Relaxed structures from a DFT study of interstitial H in amorphous In-Ga-Zn oxide (In:Ga:Zn = 2:1:1)

They can include metastable forms and reference structures, such as a clean host or a free molecule. Learned potentials proposed many of the starting structures, and made any amorphous part.

A periodic cell (Ga18HIn36O99Zn18, charge +1), relaxed in r2SCAN:
172
Lattice="12.999 0 0 0 12.999 0 0 0 12.999" pbc="T T T"
O 7.556 7.279 0.008
In 7.49 9.328 0.017
Zn 0.84 1.122 0.141
O 5.54 9.974 0.051
In 6.603 0.425 0.196
In 10.176 4.671 0.328
O 9.586 9.444 0.311
O 7.887 11.708 0.363
O 0.714 10.302 0.502
In 3.449 2.539 0.594
In 0.547 4.724 0.803
O 10.794 12.226 0.821
In 10.542 1.275 0.895
In 6.476 3.69 0.885
O 8.242 4.899 0.875
In 2.404 11.73 0.932
O 4.493 4.338 1.072
In 0.143 8.214 1.13
O 5.336 1.647 1.284
O 11.738 3.404 1.406
O 12.426 6.292 1.608
O 8.471 0.95 1.687
Ga 7.955 6.612 1.675
Zn 3.844 7.985 1.733
O 0.737 12.879 1.716
Zn 5.498 10.77 1.778
In 12.302 11.248 1.848
O 1.977 7.796 2.044
Ga 8.399 12.079 2.132
O 9.74 6.799 2.185
O 7.628 8.771 2.347
In 9.766 8.991 2.34
O 11.868 9.245 2.419
O 3.856 11.888 2.381
O 2.899 1.958 2.703
O 1.665 4.808 2.73
O 6.661 11.939 2.769
Zn 4.657 0.779 2.907
O 7.109 3.657 2.92
O 6.577 6.439 2.93
O 4.861 9.14 2.918
O 11.035 1.264 2.959
O 9.634 11.133 3.098
Ga 11.828 2.912 3.183
Zn 1.405 0.711 3.303
In 11.341 6.24 3.412
Ga 1.75 6.574 3.409
In 7.982 1.92 3.502
Ga 6.353 8.23 3.619
Ga 2.137 3.346 3.713
Zn 3.809 10.579 3.885
O 0.451 2.425 4.036
O 12.589 11.38 4.003
O 11.155 4.302 4.106
Ga 6.945 5.036 4.111
O 6 1.274 4.28
O 0.154 6.86 4.268
In 10.792 12.703 4.349
O 3.234 6.819 4.444
O 9.991 8.689 4.481
O 8.637 0.169 4.582
Zn 11.681 9.697 4.756
O 2.499 9.695 4.917
In 6.669 12.255 4.935
O 2.053 12.984 4.939
Zn 9.039 10.357 4.968
O 9.052 2.807 5.098
O 4.701 11.752 5.139
O 2.919 3.599 5.323
O 5.633 4.541 5.305
O 8.253 5.764 5.251
O 7.212 10.223 5.272
Zn 3.846 5.303 5.434
O 5.931 7.838 5.386
In 1.147 11.132 5.51
Zn 5.507 2.626 5.594
O 10.94 6.407 5.807
Zn 9.286 7.459 5.814
Zn 12.732 2.218 5.906
O 10.505 11.192 5.853
O 11.689 0.611 5.999
In 10.043 4.446 5.954
Ga 12.677 7.066 6.036
In 3.697 8.252 5.985
Ga 3.6 12.841 6.032
H 1.493 0.87 6.148
O 12.699 8.893 6.189
In 8.593 1.323 6.429
Zn 6.798 6.422 6.535
O 4.286 1.395 6.762
Ga 6.7 9.367 6.821
O 1.274 1.431 6.954
O 7.162 12.769 6.995
O 6.915 2.417 7.073
Zn 2.767 2.708 7.061
O 11.812 3.419 7.111
O 0.712 6.13 7.183
O 3.757 6.354 7.158
O 8.038 8.034 7.246
O 2.682 11.795 7.231
O 0.059 11.442 7.303
Ga 11.3 12.182 7.285
O 4.952 9.288 7.365
O 9.033 4.345 7.777
O 2.348 8.834 7.81
Zn 0.505 9.527 7.824
O 9.855 0.54 7.852
O 6.367 5.402 8.061
Ga 7.262 3.809 8.223
In 5.778 0.925 8.339
Zn 11.262 1.939 8.312
O 2.571 3.976 8.492
In 12.914 4.729 8.489
In 2.232 6.889 8.54
O 7.316 10.31 8.472
In 1.276 12.847 8.54
In 4.474 4.843 8.591
In 3.635 10.407 8.588
O 10.393 11.015 8.609
In 8.526 12.046 8.566
O 12.248 0.338 9.075
O 5.398 2.95 9.115
O 11.145 5.54 9.236
O 4.792 12.153 9.188
In 8.351 8.692 9.37
Ga 9.625 4.5 9.561
O 12.939 9.226 9.592
O 7.364 0.349 9.758
O 2.497 1.05 9.778
Ga 11.284 9.917 9.766
O 10.424 2.768 9.866
O 0.281 3.204 9.873
O 0.827 6.221 9.907
Zn 5.277 7.628 9.922
O 2.002 11.327 9.884
O 7.91 3.617 9.974
O 3.924 6.286 10.05
O 10.261 8.432 10.118
O 7.109 7.303 10.231
O 4.855 9.498 10.31
In 2.258 2.995 10.389
In 6.269 11.228 10.465
Ga 11.601 12.898 10.735
In 8.663 1.814 10.855
In 11.369 6.76 10.885
Zn 5.883 3.238 10.957
O 8.046 10.221 11.045
In 3.459 12.636 10.996
O 9.777 12.986 11.048
O 9.386 5.608 11.244
O 2.394 8.477 11.176
O 11.757 11.08 11.205
In 0.993 10.054 11.297
In 11.894 3.023 11.376
Ga 1.394 6.978 11.476
O 3.881 3.391 11.573
Ga 7.604 6.106 11.585
O 5.392 12.566 11.798
O 6.164 4.988 11.885
Ga 4.05 9.199 12.029
O 12.257 1.05 12.056
O 12.799 7.848 12.057
O 7.049 2.244 12.245
O 11.915 4.979 12.168
O 3.05 10.791 12.232
In 9.708 11.223 12.263
In 4.111 5.539 12.351
O 9.963 2.677 12.49
O 2.002 5.731 12.623
O 2.707 0.553 12.809
O 4.339 7.568 12.948
O 1.37 2.969 12.977

A periodic cell (Ga18HIn36O99Zn18, charge +1), relaxed in HSE06:
172
Lattice="12.999 0 0 0 12.999 0 0 0 12.999" pbc="T T T"
O 7.601 7.274 0.023
In 7.49 9.317 0.028
O 5.552 9.962 0.047
O 1.365 2.948 0.14
In 6.582 0.438 0.166
Zn 0.836 1.103 0.153
In 10.159 4.561 0.275
O 9.548 9.495 0.342
O 7.885 11.779 0.368
O 0.72 10.299 0.467
In 3.439 2.533 0.599
In 0.544 4.73 0.801
O 10.837 12.251 0.803
In 10.525 1.273 0.948
In 6.478 3.69 0.895
O 8.275 4.882 0.891
In 2.404 11.726 0.908
O 4.501 4.323 1.047
In 0.123 8.203 1.095
O 5.332 1.642 1.268
O 11.673 3.374 1.419
O 12.415 6.277 1.589
O 8.488 0.978 1.735
Ga 7.997 6.592 1.679
Zn 3.81 7.975 1.717
O 0.753 12.842 1.729
Zn 5.5 10.755 1.783
In 12.308 11.235 1.845
O 1.943 7.79 2.031
Ga 8.368 12.111 2.149
O 9.722 6.86 2.28
O 11.842 9.251 2.318
O 7.612 8.823 2.359
In 9.754 9.026 2.368
O 3.844 11.868 2.352
O 2.916 1.956 2.717
O 1.655 4.825 2.734
O 6.64 11.955 2.78
Zn 4.679 0.758 2.896
O 7.119 3.666 2.917
O 6.603 6.441 2.913
O 4.837 9.126 2.902
O 11.063 1.246 2.99
O 9.623 11.173 3.095
Ga 11.825 2.906 3.193
Zn 1.42 0.722 3.297
In 11.346 6.213 3.385
Ga 1.725 6.588 3.411
In 7.981 1.937 3.527
Ga 6.337 8.223 3.589
Ga 2.136 3.354 3.69
Zn 3.807 10.584 3.875
O 0.454 2.436 4.031
O 12.558 11.343 4.019
O 11.155 4.299 4.111
Ga 6.943 5.045 4.106
O 6.018 1.293 4.277
O 0.124 6.86 4.26
In 10.795 12.708 4.374
O 3.2 6.839 4.455
O 9.97 8.751 4.512
O 8.632 0.177 4.605
O 2.51 9.715 4.94
Zn 11.622 9.745 4.915
Zn 9.008 10.414 4.947
In 6.654 12.284 4.949
O 2.035 12.979 4.946
O 9.053 2.805 5.116
O 4.683 11.812 5.086
O 2.919 3.615 5.293
O 5.629 4.546 5.286
O 8.243 5.764 5.255
O 7.198 10.279 5.314
Zn 3.845 5.316 5.413
O 5.926 7.851 5.359
In 1.143 11.137 5.492
Zn 5.518 2.632 5.598
O 10.92 6.4 5.809
Zn 9.276 7.467 5.796
Zn 12.743 2.222 5.912
In 10.036 4.451 5.949
O 10.481 11.224 5.887
O 11.693 0.616 6.018
Ga 12.658 7.043 6.03
In 3.711 8.264 5.978
Ga 3.586 12.846 6.034
H 1.487 0.86 6.149
O 12.687 8.855 6.241
In 8.582 1.322 6.436
Zn 6.799 6.448 6.531
O 4.298 1.388 6.759
Ga 6.707 9.397 6.838
O 1.285 1.424 6.951
Zn 2.777 2.705 7.006
O 7.154 12.782 7.009
O 6.919 2.421 7.082
O 11.821 3.427 7.118
O 3.79 6.363 7.147
O 0.703 6.097 7.161
O 2.691 11.796 7.235
O 8.022 8.053 7.251
O 4.952 9.319 7.339
O 0.07 11.427 7.283
Ga 11.315 12.196 7.315
O 9.056 4.333 7.779
O 2.369 8.818 7.825
Zn 0.528 9.517 7.843
O 9.839 0.55 7.852
O 6.394 5.392 8.048
Ga 7.286 3.806 8.224
In 5.785 0.925 8.345
Zn 11.254 1.933 8.292
O 2.643 3.969 8.442
In 12.892 4.745 8.498
In 2.247 6.855 8.483
O 7.328 10.32 8.493
In 1.281 12.83 8.529
In 4.515 4.852 8.583
In 3.645 10.409 8.58
O 10.391 11.025 8.624
In 8.529 12.055 8.572
O 12.245 0.307 9.046
O 5.41 2.947 9.129
O 4.804 12.145 9.188
O 11.145 5.546 9.271
In 8.342 8.701 9.382
Ga 9.64 4.48 9.559
O 12.938 9.264 9.613
O 7.37 0.355 9.756
O 2.504 1.025 9.758
Ga 11.271 9.916 9.784
O 10.453 2.764 9.867
O 0.339 3.241 9.874
O 0.882 6.21 9.86
Zn 5.28 7.621 9.947
O 2.013 11.325 9.878
O 7.937 3.595 9.967
O 3.945 6.266 10.042
O 10.248 8.428 10.113
O 7.118 7.307 10.245
In 2.325 2.983 10.287
O 4.847 9.49 10.307
In 6.262 11.215 10.47
Ga 11.597 12.879 10.719
In 8.673 1.797 10.848
In 11.302 6.744 10.928
Zn 5.888 3.241 10.969
In 3.46 12.629 10.989
O 9.777 12.977 11.028
O 8.025 10.223 11.066
O 2.372 8.474 11.227
O 11.724 11.076 11.215
In 11.938 2.986 11.347
O 9.378 5.589 11.254
In 1.013 10.063 11.289
Ga 1.38 6.959 11.444
O 3.854 3.383 11.572
Ga 7.602 6.111 11.596
O 5.39 12.566 11.777
O 6.17 4.99 11.898
O 12.321 1.036 11.981
O 12.768 7.774 12.045
Ga 4.049 9.194 12.028
O 11.901 4.916 12.164
O 3.067 10.794 12.222
O 7.065 2.251 12.252
In 4.097 5.525 12.345
In 9.695 11.254 12.286
O 9.981 2.597 12.468
O 1.991 5.715 12.597
O 2.703 0.545 12.793
O 4.338 7.555 12.937

A periodic cell (Ga18HIn36O99Zn18, net moment 1 μB), relaxed in r2SCAN:
172
Lattice="12.999 0 0 0 12.999 0 0 0 12.999" pbc="T T T"
O 7.606 7.289 0.016
O 4.318 7.565 0.003
O 5.552 9.983 0.012
Zn 0.833 1.092 0.109
In 7.503 9.34 0.064
In 6.565 0.431 0.238
O 1.398 2.91 0.237
In 10.268 4.624 0.262
O 9.591 9.483 0.353
O 7.876 11.745 0.403
O 0.673 10.263 0.488
In 3.47 2.497 0.7
O 8.316 4.901 0.733
In 0.544 4.702 0.798
O 10.806 12.265 0.822
In 10.542 1.304 0.944
In 6.533 3.642 0.935
In 2.333 11.682 0.906
In 0.061 8.173 1.105
O 4.568 4.316 1.161
O 5.352 1.628 1.398
O 11.68 3.32 1.416
O 12.275 6.221 1.525
Ga 8.005 6.529 1.63
O 8.474 0.992 1.721
O 0.663 12.837 1.677
Zn 3.774 8.039 1.778
Zn 5.492 10.757 1.783
In 12.249 11.203 1.873
O 1.902 7.757 1.997
O 3.841 11.825 2.248
Ga 8.334 12.132 2.189
O 9.654 6.893 2.343
O 7.55 8.996 2.357
In 9.695 9.057 2.408
O 11.802 9.192 2.381
O 1.63 4.82 2.709
O 2.935 1.939 2.794
O 6.589 12.03 2.805
O 7.37 3.758 2.888
O 6.638 6.482 2.886
O 4.805 9.181 2.935
Zn 4.721 0.701 3.069
O 10.923 1.308 3.058
O 9.599 11.197 3.123
Zn 1.372 0.721 3.212
Ga 11.816 2.91 3.226
In 11.325 6.271 3.404
Ga 1.754 6.569 3.399
In 8.144 1.984 3.564
Ga 6.321 8.265 3.557
Ga 2.098 3.351 3.69
Zn 3.732 10.79 3.9
O 0.439 2.402 4.007
O 12.453 11.314 4.03
O 11.125 4.335 4.071
Ga 7.027 5.092 4.093
O 0.153 6.862 4.24
O 6.193 1.472 4.344
O 3.264 6.847 4.372
In 10.798 12.732 4.44
O 9.865 8.801 4.564
O 8.641 0.173 4.673
O 1.909 12.762 4.712
O 4.513 12.352 4.806
O 2.562 9.711 4.895
Zn 11.524 9.754 4.961
Zn 8.925 10.505 4.973
In 6.566 12.402 5.021
O 9.104 2.831 5.245
O 5.653 4.595 5.201
O 2.757 3.75 5.311
O 8.265 5.785 5.302
O 5.938 7.865 5.327
O 7.103 10.384 5.338
Zn 3.86 5.337 5.39
In 1.084 11.033 5.495
Zn 5.569 2.704 5.683
O 10.963 6.458 5.785
Zn 9.256 7.46 5.812
In 3.749 8.283 5.926
O 10.433 11.227 5.947
Ga 3.231 0.107 5.981
Zn 0.063 1.986 5.971
In 10.213 4.437 5.996
Ga 12.715 7.087 6.019
O 11.72 0.614 6.106
O 12.758 8.919 6.181
In 8.536 1.326 6.506
Zn 6.762 6.494 6.506
O 4.34 1.414 6.742
O 1.605 1.377 6.946
H 4.47 3.61 6.947
Ga 6.726 9.468 6.881
Zn 2.855 2.813 7.046
O 11.983 3.367 7.052
O 3.813 6.407 7.119
O 2.707 11.776 7.149
O 7.097 12.817 7.083
O 6.916 2.49 7.221
O 0.743 6.172 7.178
O 8.01 8.09 7.262
O 4.954 9.395 7.284
O 0.057 11.401 7.319
Ga 11.311 12.18 7.372
O 9.154 4.474 7.795
O 2.371 8.845 7.803
O 9.827 0.544 7.898
Zn 0.539 9.534 7.871
O 6.402 5.444 8.048
Zn 11.291 1.927 8.21
Ga 7.424 3.947 8.178
In 5.71 0.952 8.412
O 2.477 4.103 8.488
In 0.093 4.644 8.456
In 4.502 4.84 8.546
In 2.279 6.902 8.527
O 7.328 10.344 8.534
In 1.321 12.878 8.463
In 3.638 10.438 8.55
O 10.38 11.007 8.667
In 8.525 12.086 8.687
O 12.252 0.306 9.027
O 11.288 5.445 9.212
O 4.793 12.127 9.239
O 5.109 2.873 9.279
In 8.358 8.697 9.403
Ga 9.72 4.502 9.587
O 12.923 9.168 9.611
O 7.33 0.405 9.816
O 2.537 1.007 9.789
O 10.444 2.737 9.807
Ga 11.278 9.889 9.799
O 1.982 11.312 9.839
O 0.408 3.155 9.906
O 7.912 3.634 9.948
O 0.853 6.245 9.904
O 3.948 6.255 10.025
Zn 5.317 7.57 9.983
O 10.281 8.377 10.1
In 2.431 2.967 10.313
O 7.156 7.271 10.261
O 4.879 9.45 10.303
In 6.24 11.187 10.539
Ga 11.607 12.86 10.693
In 8.663 1.819 10.849
In 11.527 6.738 10.775
Zn 5.88 3.251 10.987
In 3.443 12.6 11.017
O 9.77 12.948 10.978
O 2.431 8.45 11.149
O 8.059 10.226 11.079
O 9.461 5.594 11.208
O 11.763 11.058 11.216
In 11.936 2.957 11.296
In 1.012 10.025 11.28
Ga 1.47 6.942 11.481
Ga 7.671 6.07 11.615
O 3.87 3.391 11.705
O 5.377 12.571 11.829
O 6.185 4.997 11.904
O 12.286 1.009 11.991
O 12.852 7.801 12.044
Ga 4.062 9.174 12.025
O 12.003 4.897 12.114
O 3.026 10.752 12.203
O 7.049 2.25 12.277
In 9.702 11.258 12.299
O 9.99 2.633 12.436
In 4.146 5.51 12.457
O 2.032 5.688 12.636
O 2.695 0.52 12.821

A periodic cell (Ga18HIn36O99Zn18, net moment 1 μB), relaxed in HSE06:
172
Lattice="12.999 0 0 0 12.999 0 0 0 12.999" pbc="T T T"
O 7.63 7.291 0.019
O 5.551 9.971 0.036
Zn 0.837 1.094 0.115
In 7.49 9.336 0.06
In 6.543 0.437 0.208
O 1.385 2.915 0.299
In 10.213 4.529 0.256
O 9.548 9.519 0.361
O 7.872 11.802 0.404
O 0.693 10.273 0.454
In 3.462 2.506 0.689
In 0.551 4.721 0.798
O 8.307 4.894 0.777
O 10.834 12.275 0.809
In 6.52 3.649 0.941
In 2.353 11.698 0.887
In 10.526 1.291 0.987
O 4.562 4.311 1.117
In 0.082 8.182 1.077
O 5.342 1.621 1.373
O 11.625 3.307 1.439
O 12.34 6.239 1.547
Ga 8.024 6.547 1.641
O 0.694 12.822 1.679
O 8.496 1.004 1.766
Zn 3.773 8.029 1.763
Zn 5.487 10.74 1.807
In 12.272 11.211 1.856
O 1.901 7.775 2.007
Ga 8.321 12.146 2.197
O 9.676 6.903 2.349
O 11.8 9.219 2.292
O 3.831 11.813 2.252
O 7.563 8.959 2.363
In 9.709 9.065 2.402
O 1.636 4.837 2.72
O 2.942 1.957 2.786
O 6.588 12.014 2.818
O 7.327 3.74 2.899
O 6.647 6.473 2.885
O 4.803 9.162 2.94
Zn 4.721 0.689 3.051
O 10.995 1.264 3.066
O 9.589 11.199 3.112
Zn 1.385 0.738 3.213
Ga 11.818 2.898 3.238
In 11.339 6.239 3.379
Ga 1.729 6.587 3.405
In 8.118 1.983 3.578
Ga 6.317 8.249 3.556
Ga 2.105 3.364 3.688
Zn 3.728 10.796 3.916
O 0.45 2.417 4.012
O 12.455 11.292 4.03
O 11.136 4.327 4.081
Ga 7.012 5.088 4.094
O 0.125 6.871 4.244
O 6.189 1.441 4.322
O 3.218 6.859 4.412
In 10.8 12.713 4.441
O 9.882 8.804 4.556
O 8.644 0.169 4.67
O 1.938 12.772 4.707
O 4.525 12.344 4.828
O 2.559 9.731 4.931
Zn 8.93 10.499 4.95
Zn 11.526 9.758 5.02
In 6.57 12.392 5.022
O 9.123 2.811 5.225
O 5.635 4.578 5.191
O 2.785 3.735 5.306
O 8.25 5.78 5.298
O 5.934 7.866 5.327
Zn 3.848 5.345 5.399
O 7.115 10.392 5.356
In 1.09 11.072 5.486
Zn 5.579 2.674 5.654
O 10.945 6.427 5.804
Zn 9.261 7.454 5.798
In 3.75 8.291 5.934
Ga 3.249 0.115 5.992
Zn 0.045 1.984 5.977
In 10.198 4.424 5.992
Ga 12.689 7.058 6.025
O 10.428 11.23 5.953
O 11.711 0.602 6.1
O 12.723 8.875 6.231
In 8.557 1.314 6.49
Zn 6.778 6.501 6.519
O 4.332 1.451 6.75
O 1.575 1.349 6.95
H 4.559 3.71 6.861
Ga 6.728 9.468 6.882
Zn 2.797 2.808 7.035
O 11.972 3.371 7.074
O 3.841 6.41 7.128
O 7.109 12.818 7.072
O 6.943 2.474 7.182
O 0.736 6.127 7.156
O 2.714 11.79 7.156
O 8.009 8.097 7.264
O 4.958 9.397 7.286
O 0.066 11.393 7.299
Ga 11.32 12.177 7.373
O 9.152 4.429 7.792
O 2.386 8.832 7.824
O 9.826 0.546 7.892
Zn 0.551 9.522 7.873
O 6.419 5.418 8.042
Zn 11.29 1.919 8.222
Ga 7.411 3.906 8.189
In 5.731 0.957 8.386
O 2.563 4.092 8.484
In 0.034 4.684 8.478
In 2.288 6.869 8.478
O 7.338 10.349 8.535
In 3.643 10.452 8.535
In 1.323 12.875 8.461
In 4.536 4.853 8.588
O 10.38 11.014 8.671
In 8.529 12.089 8.664
O 12.253 0.285 9.021
O 5.222 2.899 9.243
O 4.803 12.139 9.219
O 11.258 5.472 9.266
In 8.352 8.713 9.406
Ga 9.71 4.478 9.581
O 12.934 9.234 9.631
O 7.343 0.401 9.795
O 2.526 1.015 9.791
O 10.463 2.735 9.826
Ga 11.273 9.9 9.815
O 2.006 11.329 9.833
O 0.414 3.214 9.912
O 7.945 3.613 9.949
O 0.901 6.237 9.854
O 3.967 6.266 10.037
Zn 5.311 7.601 9.987
O 10.264 8.394 10.105
In 2.423 2.974 10.282
O 7.153 7.292 10.258
O 4.864 9.469 10.31
In 6.237 11.194 10.512
Ga 11.599 12.857 10.692
In 8.665 1.802 10.847
In 11.39 6.722 10.869
Zn 5.877 3.245 11.002
In 3.451 12.617 11.001
O 9.768 12.955 10.984
O 8.03 10.236 11.088
O 9.431 5.586 11.223
O 2.396 8.462 11.223
O 11.723 11.067 11.231
In 11.949 2.948 11.297
In 1.04 10.059 11.269
Ga 1.428 6.939 11.446
Ga 7.646 6.09 11.611
O 3.848 3.389 11.678
O 5.38 12.568 11.8
O 12.333 1.013 11.943
O 6.179 5.004 11.899
O 12.798 7.736 12.038
Ga 4.056 9.183 12.032
O 11.95 4.86 12.152
O 3.047 10.78 12.193
O 7.056 2.253 12.286
In 9.685 11.282 12.311
O 9.988 2.57 12.441
In 4.128 5.513 12.427
O 2.015 5.692 12.606
O 2.702 0.533 12.808
O 4.323 7.56 12.988

A periodic cell (Ga18HIn36O99Zn18, charge -1), relaxed in r2SCAN:
172
Lattice="12.999 0 0 0 12.999 0 0 0 12.999" pbc="T T T"
O 7.628 7.293 0.006
O 4.318 7.542 0.021
O 5.559 9.965 0.015
Zn 0.836 1.083 0.107
In 7.515 9.341 0.057
In 6.555 0.424 0.238
In 10.272 4.628 0.209
O 1.382 2.869 0.448
O 9.602 9.493 0.359
O 7.875 11.746 0.41
O 0.658 10.266 0.483
In 3.469 2.486 0.729
O 8.326 4.906 0.704
In 0.527 4.702 0.795
O 10.802 12.278 0.829
In 10.527 1.319 0.942
In 6.545 3.634 0.931
In 2.326 11.664 0.905
In 0.053 8.178 1.111
O 4.589 4.309 1.198
O 5.357 1.62 1.412
O 11.632 3.323 1.414
O 12.255 6.228 1.516
Ga 8.032 6.524 1.609
O 8.467 1 1.728
O 0.668 12.823 1.691
Zn 3.778 8.019 1.803
Zn 5.496 10.759 1.783
In 12.243 11.214 1.885
O 1.896 7.768 1.992
O 3.836 11.806 2.24
Ga 8.329 12.14 2.195
O 9.653 6.912 2.364
O 7.553 9.044 2.354
In 9.695 9.073 2.417
O 11.802 9.204 2.39
O 1.611 4.836 2.691
O 2.96 1.923 2.828
O 6.585 12.046 2.81
O 7.419 3.765 2.864
O 6.669 6.503 2.864
O 4.814 9.181 2.936
Zn 4.724 0.727 3.103
O 10.903 1.313 3.066
O 9.601 11.216 3.132
Zn 1.391 0.71 3.217
Ga 11.809 2.909 3.217
In 11.331 6.272 3.406
Ga 1.764 6.57 3.392
Ga 6.341 8.279 3.545
In 8.137 1.986 3.583
Ga 2.078 3.356 3.655
Zn 3.729 10.783 3.894
O 0.431 2.389 3.988
O 12.448 11.325 4.045
O 11.139 4.335 4.076
Ga 7.074 5.107 4.058
O 0.166 6.872 4.236
O 3.31 6.851 4.308
O 6.191 1.506 4.386
In 10.792 12.747 4.457
O 9.861 8.821 4.571
O 8.635 0.186 4.697
O 1.904 12.769 4.738
O 4.508 12.345 4.789
O 2.551 9.703 4.883
Zn 11.521 9.766 4.976
Zn 8.921 10.523 4.979
In 6.553 12.421 5.036
O 5.72 4.668 5.184
O 9.091 2.846 5.268
O 2.717 3.794 5.26
O 8.309 5.789 5.283
O 5.982 7.895 5.324
O 7.103 10.409 5.345
Zn 3.887 5.326 5.357
In 1.087 11.033 5.513
Zn 5.556 2.76 5.745
O 10.974 6.472 5.77
Zn 9.258 7.466 5.814
In 3.745 8.28 5.904
Ga 3.246 0.094 6
Zn 0.079 1.98 5.964
In 10.231 4.445 5.999
Ga 12.725 7.093 6.018
O 10.429 11.236 5.958
O 11.717 0.622 6.126
O 12.762 8.926 6.183
In 8.499 1.353 6.531
Zn 6.74 6.443 6.454
O 4.335 1.38 6.762
H 4.477 3.743 6.922
Ga 6.715 9.435 6.853
O 1.592 1.386 6.975
Zn 2.851 2.846 6.974
O 11.99 3.365 7.044
O 3.816 6.449 7.056
O 2.691 11.749 7.147
O 7.076 12.835 7.095
O 0.728 6.176 7.187
O 6.901 2.519 7.291
O 8.022 8.091 7.258
O 4.941 9.412 7.253
O 0.042 11.391 7.334
Ga 11.302 12.182 7.388
O 9.179 4.501 7.802
O 2.359 8.828 7.822
O 9.806 0.544 7.899
Zn 0.539 9.522 7.889
O 6.436 5.502 8.084
Zn 11.283 1.92 8.183
Ga 7.449 4.002 8.183
In 5.664 0.955 8.431
In 4.512 4.795 8.425
O 2.408 4.163 8.455
In 0.149 4.595 8.46
In 2.296 6.857 8.509
O 7.31 10.332 8.529
In 1.313 12.87 8.463
In 3.627 10.411 8.556
O 10.358 11.008 8.671
In 8.495 12.081 8.667
O 12.236 0.3 9.028
O 11.328 5.408 9.206
O 4.776 12.097 9.251
O 4.964 2.809 9.366
In 8.354 8.686 9.389
Ga 9.744 4.503 9.595
O 12.894 9.148 9.621
O 7.314 0.398 9.818
O 2.51 0.959 9.816
O 10.448 2.729 9.791
Ga 11.256 9.894 9.802
O 1.963 11.28 9.841
O 0.472 3.133 9.947
O 3.948 6.208 9.95
O 0.829 6.283 9.914
O 7.904 3.637 9.951
Zn 5.318 7.513 9.95
O 10.283 8.36 10.08
In 2.559 2.949 10.199
O 7.158 7.28 10.282
O 4.893 9.409 10.301
In 6.235 11.162 10.531
In 11.623 6.763 10.698
Ga 11.599 12.862 10.699
In 8.653 1.818 10.833
Zn 5.853 3.243 10.996
In 3.436 12.568 11.028
O 9.765 12.959 10.99
O 2.455 8.434 11.15
O 8.069 10.226 11.076
O 9.468 5.584 11.196
O 11.743 11.058 11.217
In 11.955 2.946 11.269
In 1.013 9.993 11.284
Ga 1.498 6.931 11.49
Ga 7.677 6.058 11.611
O 3.824 3.391 11.764
O 5.377 12.547 11.833
O 6.181 4.99 11.909
O 12.285 1.004 12
O 12.883 7.814 12.05
Ga 4.08 9.147 12.026
O 12.028 4.888 12.099
O 3.032 10.725 12.209
O 7.043 2.244 12.277
In 9.7 11.268 12.304
O 9.988 2.631 12.41
In 4.146 5.482 12.49
O 2.033 5.674 12.649
O 2.692 0.504 12.827
